Relaxed structures from a DFT study of a Si dangling bond (backed by three O) near the interface of SiO2 on Si(111)

They can include metastable forms and reference structures, such as a clean host or a free molecule. Learned potentials proposed many of the starting structures, and made any amorphous part.

A periodic cell (H11O170Si364, net moment 1 μB), relaxed in HSE06:
545
Lattice="11.5491 13.3358 0 -11.5491 13.3358 0 -0.2515 0.7446 30.4363" pbc="T T T"
Si -2.003 3.62 0.561
Si -2.005 16.955 0.561
Si -0.107 0.286 0.707
Si 0.026 6.903 0.738
Si 3.756 6.934 0.739
Si -5.95 10.337 0.694
Si -1.966 10.261 0.68
Si 1.849 10.28 0.736
Si 5.602 10.337 0.694
Si -3.943 13.545 0.658
Si 7.607 13.544 0.657
Si -0.107 13.619 0.702
Si 0.026 20.238 0.738
Si 3.755 20.268 0.74
Si -1.965 23.597 0.678
Si 1.849 23.616 0.737
Si 1.957 3.457 0.756
Si -7.771 13.731 0.798
Si 3.778 13.731 0.797
Si 1.957 16.791 0.755
Si -5.874 16.937 0.837
Si 5.675 16.936 0.837
Si -3.932 6.857 0.857
Si -3.932 20.193 0.856
Si -3.962 9.172 1.356
Si 7.588 9.172 1.357
Si 1.851 12.523 1.449
Si -3.899 15.803 1.407
Si -0.088 15.843 1.448
Si 7.651 15.803 1.405
Si -0.088 2.51 1.452
Si 1.897 5.724 1.488
Si -1.938 5.804 1.487
Si -0.059 9.14 1.497
Si -7.798 9.154 1.526
Si 3.752 9.155 1.525
Si -9.698 12.524 1.45
Si -5.876 12.526 1.511
Si -2.008 12.476 1.477
Si 5.673 12.526 1.511
Si 9.541 12.475 1.477
Si -1.938 19.139 1.486
Si 1.897 19.059 1.49
Si -0.059 22.475 1.497
Si -5.886 19.157 1.588
Si 5.663 19.156 1.588
Si -7.727 15.841 1.767
Si 3.822 15.841 1.766
Si -0.078 2.495 3.827
Si -1.964 5.802 3.841
Si -0.074 9.142 3.845
Si -3.934 9.16 3.757
Si 7.615 9.16 3.757
Si -9.703 12.5 3.821
Si -2.004 12.482 3.832
Si 1.846 12.499 3.82
Si 9.546 12.481 3.832
Si -3.903 15.808 3.793
Si -0.079 15.83 3.824
Si 7.646 15.808 3.792
Si -1.964 19.137 3.841
Si -0.074 22.478 3.845
Si 1.871 5.777 3.851
Si -7.776 9.152 3.87
Si 3.773 9.152 3.869
Si -5.86 12.498 3.863
Si 5.689 12.498 3.863
Si 1.871 19.112 3.852
Si -5.865 19.159 3.917
Si 5.684 19.159 3.918
Si -7.758 15.825 4.054
Si 3.791 15.824 4.053
Si -3.908 4.698 4.602
Si -2.015 8.041 4.595
Si 1.85 8.017 4.615
Si -5.837 8.06 4.635
Si 5.713 8.061 4.635
Si -7.788 11.383 4.637
Si -3.928 11.365 4.605
Si -0.073 11.374 4.611
Si 3.761 11.384 4.637
Si 7.621 11.365 4.606
Si -1.993 14.705 4.615
Si 9.556 14.705 4.615
Si -3.908 18.034 4.602
Si -0.059 18.032 4.65
Si -2.015 21.377 4.595
Si 1.85 21.352 4.615
Si -0.073 24.71 4.611
Si -0.059 4.698 4.651
Si 3.778 4.723 4.73
Si -9.724 14.701 4.666
Si -5.805 14.703 4.677
Si 1.825 14.7 4.665
Si 5.745 14.703 4.677
Si 3.778 18.058 4.731
Si -3.91 4.707 6.961
Si -0.064 4.704 6.998
Si -2.007 8.04 6.967
Si 1.853 8.028 6.968
Si -5.838 8.054 6.99
Si 5.712 8.054 6.99
Si -7.781 11.378 6.996
Si -3.921 11.363 6.967
Si -0.078 11.373 6.968
Si 3.768 11.378 6.995
Si 7.628 11.362 6.967
Si -9.717 14.696 7.02
Si -5.822 14.698 7.019
Si -1.997 14.705 6.976
Si 1.831 14.696 7.02
Si 5.727 14.698 7.019
Si 9.552 14.705 6.976
Si -3.91 18.043 6.961
Si -0.065 18.039 6.997
Si -2.006 21.376 6.967
Si 1.852 21.363 6.968
Si -0.078 24.708 6.968
Si 3.779 4.715 7.055
Si 3.779 18.05 7.055
Si -0.092 0.246 7.789
Si -1.996 3.594 7.754
Si 1.849 3.59 7.792
Si -3.923 6.928 7.771
Si -0.073 6.934 7.759
Si 3.783 6.945 7.778
Si -5.846 10.273 7.774
Si -1.996 10.26 7.765
Si 1.838 10.25 7.75
Si 5.703 10.273 7.774
Si -7.77 13.6 7.788
Si -3.906 13.576 7.774
Si -0.092 13.582 7.789
Si 3.779 13.6 7.787
Si 7.643 13.576 7.774
Si -5.823 16.932 7.765
Si -1.996 16.93 7.754
Si 1.849 16.925 7.791
Si 5.726 16.931 7.765
Si -3.923 20.263 7.771
Si -0.073 20.269 7.758
Si 3.783 20.28 7.778
Si -1.996 23.596 7.765
Si 1.838 23.586 7.751
Si -1.997 3.6 10.101
Si 1.851 3.593 10.136
Si -3.925 6.932 10.136
Si -0.062 6.935 10.117
Si 3.782 6.933 10.122
Si 1.83 10.242 10.104
Si -5.845 10.27 10.13
Si -1.994 10.265 10.13
Si 5.704 10.27 10.13
Si -3.917 13.577 10.123
Si -0.098 13.58 10.145
Si 7.632 13.577 10.123
Si 11.451 13.58 10.145
Si -5.817 16.931 10.107
Si -1.997 16.936 10.101
Si 1.851 16.929 10.136
Si 5.732 16.931 10.107
Si -3.925 20.267 10.136
Si -0.062 20.27 10.117
Si 3.782 20.268 10.122
Si -1.994 23.6 10.13
Si 1.83 23.578 10.104
Si -7.772 13.6 10.152
Si 3.777 13.6 10.152
Si -0.088 2.482 10.886
Si -1.984 5.827 10.884
Si 1.864 5.817 10.911
Si -0.087 9.141 10.944
Si -7.782 9.157 10.877
Si -3.915 9.162 10.915
Si 3.767 9.157 10.878
Si -9.71 12.459 10.883
Si -5.841 12.484 10.934
Si 1.839 12.458 10.883
Si 5.708 12.485 10.934
Si -7.747 15.85 10.889
Si -3.901 15.8 10.886
Si -0.088 15.818 10.886
Si 3.803 15.849 10.889
Si 7.648 15.8 10.886
Si -5.855 19.142 10.91
Si 5.695 19.142 10.91
Si -1.984 19.163 10.884
Si 1.864 19.153 10.91
Si -3.915 22.498 10.915
Si -0.087 22.476 10.944
Si -2.02 12.475 10.961
Si 9.529 12.475 10.961
Si -0.083 2.484 13.226
Si -1.968 5.831 13.23
Si 3.76 9.153 13.215
Si -9.721 12.442 13.226
Si 1.828 12.442 13.226
Si -3.888 15.796 13.232
Si -0.083 15.82 13.226
Si 7.661 15.796 13.232
Si -7.732 15.877 13.234
Si 3.817 15.877 13.234
Si -1.968 19.167 13.23
Si 3.76 22.489 13.215
Si 1.875 5.815 13.27
Si -0.102 9.131 13.32
Si -3.912 9.166 13.275
Si -5.846 12.486 13.298
Si -2.047 12.484 13.333
Si 5.704 12.487 13.298
Si 9.502 12.484 13.333
Si -5.863 19.13 13.268
Si 5.687 19.13 13.267
Si 1.875 19.151 13.27
Si -3.912 22.502 13.275
Si -0.102 22.467 13.32
Si -9.663 14.706 13.835
Si 1.887 14.706 13.834
Si -3.885 4.694 13.929
Si -5.855 8.043 13.941
Si 5.694 8.043 13.942
Si -3.885 18.03 13.929
Si -0.054 4.702 14.019
Si 1.865 8.034 14.048
Si -7.783 11.357 14.021
Si 3.766 11.357 14.021
Si -5.832 14.738 14.021
Si 5.717 14.738 14.021
Si -0.054 18.037 14.019
Si 1.865 21.37 14.048
Si -2.038 8.012 14.13
Si -0.12 11.37 14.065
Si -1.976 14.721 14.111
Si 9.573 14.721 14.111
Si -2.038 21.348 14.13
Si -0.12 24.706 14.065
Si -3.961 11.354 14.182
Si 7.588 11.354 14.182
Si -7.78 18.063 14.18
Si 3.769 18.064 14.179
Si -9.623 14.682 16.116
Si 1.927 14.681 16.115
Si -3.86 17.994 16.242
Si 7.689 17.994 16.241
Si -5.86 8.041 16.255
Si 5.689 8.041 16.256
Si -0.022 4.711 16.364
Si 1.875 8.036 16.4
Si -7.816 11.344 16.366
Si 3.733 11.343 16.365
Si -0.18 11.363 16.422
Si -5.835 14.748 16.364
Si 5.714 14.748 16.364
Si -0.022 18.047 16.365
Si 1.875 21.372 16.4
Si -0.18 24.699 16.422
Si -2.076 7.947 16.526
Si -1.946 14.744 16.502
Si 9.603 14.744 16.501
Si -2.076 21.283 16.525
Si -4.008 11.332 16.6
Si 7.541 11.332 16.6
Si -7.781 18.071 16.624
Si 3.768 18.071 16.623
Si -7.752 13.584 17.022
Si 3.797 13.584 17.021
Si 1.814 3.451 17.146
Si -4.103 6.79 17.149
Si 1.762 10.274 17.089
Si -11.48 13.624 17.056
Si 0.069 13.624 17.055
Si 1.815 16.786 17.144
Si -4.102 20.126 17.149
Si 1.762 23.61 17.09
Si -1.935 3.679 17.229
Si -0.042 6.925 17.166
Si -3.939 13.642 17.166
Si 7.611 13.643 17.166
Si -5.752 16.981 17.151
Si -1.935 17.015 17.229
Si 5.797 16.981 17.151
Si -0.041 20.261 17.165
Si 3.851 7.055 17.301
Si -5.995 10.155 17.266
Si -2.065 10.167 17.304
Si 5.554 10.155 17.267
Si 3.851 20.39 17.3
Si -2.066 23.503 17.303
H -7.809 13.62 18.5
H 3.74 13.62 18.5
O -11.001 13.796 18.634
O 0.549 13.795 18.633
O 1.523 2.995 18.722
O -4.642 6.47 18.698
O 1.645 10.303 18.72
O 1.526 16.33 18.721
O -4.641 19.805 18.699
O 1.646 23.641 18.721
O -4.118 13.859 18.79
O 7.435 13.86 18.79
O -5.414 17.219 18.758
O 6.135 17.219 18.757
O -1.821 3.913 18.866
O 4.136 7.449 18.902
O -6.304 9.851 18.878
O 5.245 9.851 18.879
O -1.821 17.249 18.866
O 4.137 20.784 18.901
O -2.013 9.964 18.951
O -2.014 23.298 18.95
Si 0.173 6.82 19.496
Si -10.349 14.969 19.541
Si 1.201 14.968 19.539
Si 0.172 20.157 19.495
Si -4.989 18.514 19.643
Si 6.56 18.514 19.643
Si -7.008 8.73 19.847
Si 4.541 8.731 19.847
H 1.219 5.84 19.868
H 1.216 19.176 19.869
O -1.283 6.267 20.041
O -1.286 19.606 20.038
O 0.61 8.281 20.104
Si 1.617 9.561 20.144
O -3.575 11.682 20.106
O 7.975 11.682 20.104
O 0.61 21.618 20.102
Si 1.617 22.897 20.144
Si -2.026 4.822 20.202
Si -3.521 13.288 20.16
Si 8.03 13.289 20.16
Si -2.026 18.16 20.201
O -2.008 13.795 20.346
O 9.542 13.795 20.349
O -9.005 14.437 20.259
O 2.544 14.434 20.258
O -3.618 4.916 20.45
Si -2.649 10.388 20.375
Si -2.65 23.723 20.373
O 3.145 9.197 20.514
O -3.618 18.251 20.451
O 3.145 22.532 20.513
O 0.134 1.9 20.717
O 0.133 15.237 20.713
O -6.234 18.713 20.671
O 5.315 18.713 20.672
O -3.562 9.245 21.049
O -3.563 22.581 21.048
O -6.014 8.496 21.127
O 5.534 8.497 21.128
O 1.116 10.645 21.219
O 1.117 23.979 21.221
O -1.494 10.719 21.43
O -4.351 13.823 21.4
O 7.198 13.823 21.399
Si -0.905 14.229 21.432
Si 10.646 14.227 21.437
O -1.494 24.053 21.427
O -1.425 4.148 21.519
O 4.764 14.728 21.547
O -1.42 17.49 21.519
O -6.787 14.725 21.55
Si -8.384 14.8 21.696
Si 3.167 14.801 21.693
O -0.151 12.898 21.936
O -0.15 26.231 21.938
Si -4.834 9.156 22.046
Si 6.715 9.157 22.046
Si -0.116 11.287 22.017
Si -0.117 24.62 22.018
O -8.834 16.294 22.135
O 2.714 16.295 22.129
Si -6.357 18.843 22.28
Si 5.192 18.844 22.28
Si -5.521 14.215 22.396
Si 6.029 14.216 22.394
O 1.393 6.815 22.594
O -5.239 10.615 22.613
O 6.312 10.616 22.613
O -1.524 15.113 22.645
O 1.396 20.166 22.595
O -4.91 6.085 22.68
O 10.031 15.11 22.653
O -4.911 19.422 22.68
O 3.943 6.436 22.764
O -8.911 13.775 22.84
O 2.644 13.776 22.84
O 3.945 19.775 22.763
Si -1.118 3.342 22.868
Si -1.118 16.679 22.866
H 0.608 7.216 22.967
H 0.616 20.574 22.97
O -6.428 17.436 23.07
O 5.12 17.437 23.072
O 0.423 3.447 23.24
O 0.422 16.773 23.241
O -5.964 12.97 23.29
O 5.586 12.972 23.289
O -4.435 8.394 23.438
O -4.958 15.337 23.393
O 6.592 15.339 23.39
O -4.434 21.73 23.438
Si 1.984 3.388 23.521
O 0.014 10.835 23.548
Si 1.985 16.724 23.516
O 0.009 24.164 23.548
Si 2.555 6.337 23.615
Si 2.556 19.677 23.613
Si -5.508 11.561 23.889
Si 6.045 11.564 23.887
Si -4.518 6.886 24.009
Si -4.518 20.222 24.008
O -1.862 4.006 24.122
O 2.452 4.802 24.075
Si -5.561 16.61 24.15
Si 5.988 16.611 24.149
O -1.862 17.341 24.12
O 2.447 18.142 24.065
Si -9.289 14.035 24.4
Si 2.269 14.04 24.401
O -3.122 6.32 24.631
O 2.342 15.629 24.648
O -3.123 19.655 24.63
O -10.806 13.583 24.676
O 0.753 13.595 24.674
O -9.219 15.624 24.652
O -6.731 11.051 24.802
O 4.822 11.053 24.802
O -4.329 17.393 24.807
O 7.219 17.395 24.806
O -4.219 11.75 24.865
O 7.335 11.754 24.862
H -1.689 13.102 24.891
O 2.299 24.206 24.95
O 2.37 7.142 25.017
Si 0.721 10.579 24.963
O 2.301 10.877 24.954
O 2.374 20.473 25.02
Si 0.72 23.906 24.96
Si -2.906 4.755 25.065
Si -2.906 18.09 25.064
O -5.741 19.964 25.058
O 5.808 19.963 25.059
O 0.585 9.019 25.299
O -8.249 13.242 25.346
O 3.308 13.247 25.346
O 0.584 22.345 25.294
O -6.533 16.197 25.37
O 5.019 16.196 25.37
Si -8.006 11.66 25.581
Si 3.548 11.665 25.583
Si -0.434 13.062 25.636
Si -0.449 26.385 25.642
O 0.009 11.546 26.043
Si 1.47 7.933 26.098
Si 1.469 21.263 26.099
O 0.014 24.867 26.052
Si -4.016 11.976 26.458
Si 7.539 11.98 26.454
O -2.456 4.644 26.614
O -2.454 17.978 26.613
Si -5.813 19.611 26.642
Si 5.736 19.61 26.642
O -4.038 13.541 26.849
O 7.519 13.544 26.847
O -2.616 11.301 26.911
O 8.938 11.3 26.907
Si -6.461 16.596 26.933
Si 5.089 16.595 26.934
O 0.342 7.133 26.966
O 10.979 13.95 26.971
O -0.573 13.963 26.956
O 5.795 18.05 27.036
O -5.755 18.05 27.035
O 0.341 20.464 26.968
O -4.509 7.029 27.174
O 2.468 8.585 27.194
O -7.79 11.451 27.174
O 3.765 11.455 27.175
O -4.508 20.364 27.173
O 2.465 21.918 27.196
O 4.367 6.808 27.274
O -5.191 11.256 27.268
O 6.364 11.261 27.266
O 4.367 20.142 27.275
O -7.911 16.661 27.612
O 3.639 16.659 27.612
O -5.628 15.472 27.723
O 5.922 15.47 27.723
O -0.613 3.147 27.796
O -0.921 9.374 27.798
O -3.061 15.744 27.808
O 8.488 15.747 27.814
O -0.613 16.483 27.804
O -0.92 22.707 27.798
Si -2.124 3.706 27.893
O -9.976 15.117 27.938
O 1.573 15.116 27.936
Si -2.126 17.04 27.893
Si 3.761 8.087 28.027
O -6.669 9.234 28.032
O 4.885 9.236 28.026
Si -6.54 10.838 28.005
Si 5.016 10.84 28.003
Si -4.247 14.689 27.964
Si 7.304 14.689 27.964
Si 3.758 21.419 28.029
Si -0.023 1.662 28.054
O -2.078 7.052 28.098
Si -0.642 7.789 28.081
Si -2.24 10.273 28.097
Si -0.023 14.995 28.051
O -2.079 20.387 28.101
Si -0.642 21.122 28.082
Si -2.238 23.608 28.095
Si -3.574 7.629 28.305
O -3.478 9.238 28.258
Si -3.574 20.965 28.304
O -3.477 22.574 28.255
Si -8.855 15.976 28.715
Si 2.694 15.975 28.714
O -2.315 4.423 29.338
O -2.323 17.757 29.337
O -0.452 1.095 29.502
O 0.007 7.62 29.542
O 3.389 7.691 29.534
O -2.075 11.096 29.472
O -6.485 11.352 29.525
O 5.071 11.351 29.524
O -4.239 14.082 29.457
O 7.311 14.079 29.456
O -0.451 14.418 29.496
O 0.008 20.954 29.543
O 3.386 21.021 29.536
O -2.074 24.431 29.47
O 1.992 3.817 29.6
O -8.036 14.917 29.637
O 3.513 14.916 29.636
O 1.993 17.152 29.6
O -4.259 7.226 29.692
H 1.612 10.986 29.681
O -4.261 20.565 29.691
H 1.613 24.322 29.682
H -6.285 17.696 29.794
H 5.263 17.696 29.794
